Relaxed structures: Fddd TiGe2(010) on Im-3m Ta(110)

4 cells of TiGe2(010) on 11 of Ta(110), with [30-1] along [1-15]; the film is strained by +1.1% and −4.7% in the plane and +0.9% along its normal. The learned potential PET-MAD placed the film on the substrate, for up to three pairs of terminations. DFT then relaxed up to 6 Å on each side of the interface, with the rest of the substrate held and the rest of the film rigid, and the same atoms of each slab alone.

The interface (48 Ge, 55 Ta and 24 Ti atoms), relaxed in r2SCAN+rVV10:
127
Lattice="-2.8527 -8.0687 0 9.509 -2.6896 0 0 0 38.4" pbc="T T F"
Ta 0.001 -8.071 7.665
Ta 2.853 -8.071 7.665
Ta 5.706 -8.071 7.665
Ta -0.95 -5.382 7.665
Ta 1.902 -5.382 7.665
Ta 4.755 -5.382 7.665
Ta 7.608 -5.382 7.665
Ta 0.952 -2.692 7.665
Ta 3.804 -2.692 7.665
Ta 6.657 -2.692 7.665
Ta 0.001 -0.003 7.665
Ta 4.755 -9.414 9.871
Ta -1.901 -6.725 9.871
Ta 0.951 -6.725 9.871
Ta 3.804 -6.725 9.871
Ta 6.657 -6.725 9.871
Ta 0 -4.035 9.871
Ta 2.853 -4.035 9.871
Ta 5.706 -4.035 9.871
Ta 8.559 -4.035 9.871
Ta 1.902 -1.346 9.871
Ta 4.755 -1.346 9.871
Ta 0 -8.069 12.235
Ta 2.853 -8.069 12.235
Ta 5.705 -8.069 12.235
Ta -0.951 -5.379 12.235
Ta 1.902 -5.379 12.235
Ta 4.755 -5.379 12.235
Ta 7.607 -5.379 12.235
Ta 0.951 -2.69 12.235
Ta 3.804 -2.69 12.235
Ta 6.656 -2.69 12.235
Ta 0 0 12.235
Ta 1.909 -9.401 14.519
Ta 4.761 -9.424 14.532
Ta -1.897 -6.722 14.542
Ta 0.947 -6.73 14.504
Ta 6.662 -6.72 14.539
Ta -0.009 -4.015 14.537
Ta 2.865 -4.029 14.509
Ta 1.905 -1.346 14.54
Ta 3.817 -6.725 14.581
Ta 5.683 -4.053 14.557
Ta 8.552 -4.032 14.561
Ta 1.853 -5.402 16.748
Ta 3.896 -2.591 16.822
Ta 0.024 -8.055 16.882
Ta 5.667 -8.063 16.868
Ta 7.494 -5.47 16.904
Ta -0.991 -5.4 16.91
Ta 0.882 -2.669 16.92
Ta 6.771 -2.747 16.855
Ta 2.805 -8.113 16.983
Ta -2.733 -7.99 16.956
Ta 4.719 -5.322 17.006
Ge 2.756 -3.898 18.674
Ge 8.405 -4.019 18.879
Ge 4.314 -7.137 18.978
Ge -0.316 -3.932 19.049
Ge 4.959 -9.607 19.089
Ge 1.107 -9.102 19.089
Ge -0.743 -6.987 19.141
Ti 6.811 -7.738 19.433
Ti 1.855 -6.408 19.394
Ti 5.74 -3.148 19.356
Ti 1.41 -1.591 19.456
Ge 4.173 -4.852 20.432
Ge 6.614 -5.479 20.567
Ge 2.773 -8.861 20.862
Ge -2.393 -7.351 20.883
Ge 1.453 -3.974 20.92
Ti -0.373 -5.681 21.445
Ti 3.467 -2.386 21.448
Ti 8.204 -3.643 21.525
Ti 4.397 -7.067 21.604
Ge 1.969 -6.462 22.227
Ge 1.077 -1.641 22.245
Ge 6.779 -7.698 22.256
Ge 5.834 -3.064 22.287
Ge 0.113 -8.083 22.834
Ge -0.837 -3.332 22.854
Ge 4.873 -9.417 22.953
Ge 3.895 -4.733 22.997
Ti 2.475 -8.755 23.724
Ti -2.247 -7.399 23.722
Ti 6.3 -5.384 23.723
Ti 1.526 -4.043 23.713
Ge 4.39 -7.066 24.427
Ge -0.364 -5.722 24.427
Ge 8.194 -3.704 24.427
Ge 3.439 -2.36 24.427
Ge 6.767 -7.739 25.119
Ge 2.012 -6.395 25.119
Ge 5.816 -3.033 25.119
Ge 1.061 -1.688 25.119
Ti 4.864 -9.418 25.818
Ti 0.11 -8.074 25.818
Ti 3.914 -4.712 25.818
Ti -0.841 -3.367 25.818
Ge 2.485 -8.752 26.655
Ge -2.269 -7.407 26.655
Ge 6.289 -5.39 26.655
Ge 1.534 -4.045 26.655
Ge 4.387 -7.072 27.219
Ge -0.368 -5.727 27.219
Ge 8.19 -3.71 27.219
Ge 3.436 -2.365 27.219
Ti 6.766 -7.741 27.964
Ti 2.012 -6.396 27.964
Ti 5.815 -3.034 27.964
Ti 1.061 -1.689 27.964
Ge 4.875 -9.43 28.822
Ge 0.121 -8.085 28.822
Ge 3.924 -4.723 28.822
Ge -0.83 -3.379 28.822
Ge 2.5 -8.761 29.514
Ge -2.255 -7.416 29.514
Ge 6.303 -5.399 29.514
Ge 1.549 -4.054 29.514
Ti 4.4 -7.073 30.009
Ti -0.355 -5.728 30.009
Ti 8.203 -3.711 30.009
Ti 3.449 -2.366 30.009
Ge 6.767 -7.776 30.818
Ge 2.012 -6.431 30.818
Ge 5.816 -3.069 30.818
Ge 1.061 -1.725 30.818

The strained slab of Fddd TiGe2(010) alone (48 Ge and 24 Ti atoms), relaxed in r2SCAN+rVV10:
72
Lattice="-2.8527 -8.0687 0 9.509 -2.6896 0 0 0 25.6" pbc="T T F"
Ge 4.385 -7.079 6.749
Ge -0.37 -5.738 6.749
Ge 8.187 -3.728 6.748
Ge 3.434 -2.377 6.749
Ti 6.771 -7.729 7.546
Ti 2.016 -6.384 7.546
Ti 5.822 -3.023 7.547
Ti 1.067 -1.679 7.547
Ge 4.882 -9.424 8.028
Ge 0.127 -8.078 8.034
Ge 3.928 -4.716 8.043
Ge -0.825 -3.373 8.044
Ge 2.505 -8.738 8.692
Ge -2.251 -7.393 8.694
Ge 6.307 -5.376 8.678
Ge 1.553 -4.032 8.679
Ti 4.398 -7.057 9.58
Ti -0.357 -5.713 9.581
Ti 8.204 -3.695 9.58
Ti 3.449 -2.35 9.58
Ge 6.774 -7.731 10.33
Ge 2.02 -6.387 10.33
Ge 5.825 -3.027 10.33
Ge 1.071 -1.683 10.331
Ge 4.874 -9.412 10.912
Ge 0.12 -8.067 10.913
Ge 3.923 -4.705 10.911
Ge -0.831 -3.361 10.911
Ti 2.498 -8.739 11.725
Ti -2.257 -7.395 11.724
Ti 6.301 -5.377 11.726
Ti 1.547 -4.033 11.726
Ge 4.4 -7.058 12.461
Ge -0.355 -5.714 12.461
Ge 8.203 -3.696 12.461
Ge 3.449 -2.352 12.461
Ge 6.776 -7.731 13.153
Ge 2.022 -6.387 13.153
Ge 5.825 -3.025 13.153
Ge 1.071 -1.68 13.153
Ti 4.874 -9.41 13.852
Ti 0.12 -8.065 13.852
Ti 3.923 -4.704 13.852
Ti -0.831 -3.359 13.852
Ge 2.495 -8.744 14.689
Ge -2.26 -7.399 14.689
Ge 6.298 -5.382 14.689
Ge 1.544 -4.037 14.689
Ge 4.396 -7.064 15.253
Ge -0.358 -5.719 15.253
Ge 8.2 -3.701 15.253
Ge 3.445 -2.357 15.253
Ti 6.776 -7.733 15.997
Ti 2.021 -6.388 15.997
Ti 5.825 -3.026 15.997
Ti 1.07 -1.681 15.997
Ge 4.885 -9.422 16.856
Ge 0.13 -8.077 16.856
Ge 3.934 -4.715 16.856
Ge -0.821 -3.37 16.856
Ge 2.509 -8.753 17.548
Ge -2.245 -7.408 17.548
Ge 6.313 -5.391 17.548
Ge 1.558 -4.046 17.548
Ti 4.409 -7.065 18.043
Ti -0.345 -5.72 18.043
Ti 8.213 -3.703 18.043
Ti 3.458 -2.358 18.043
Ge 6.776 -7.768 18.852
Ge 2.022 -6.423 18.852
Ge 5.825 -3.061 18.852
Ge 1.071 -1.716 18.852
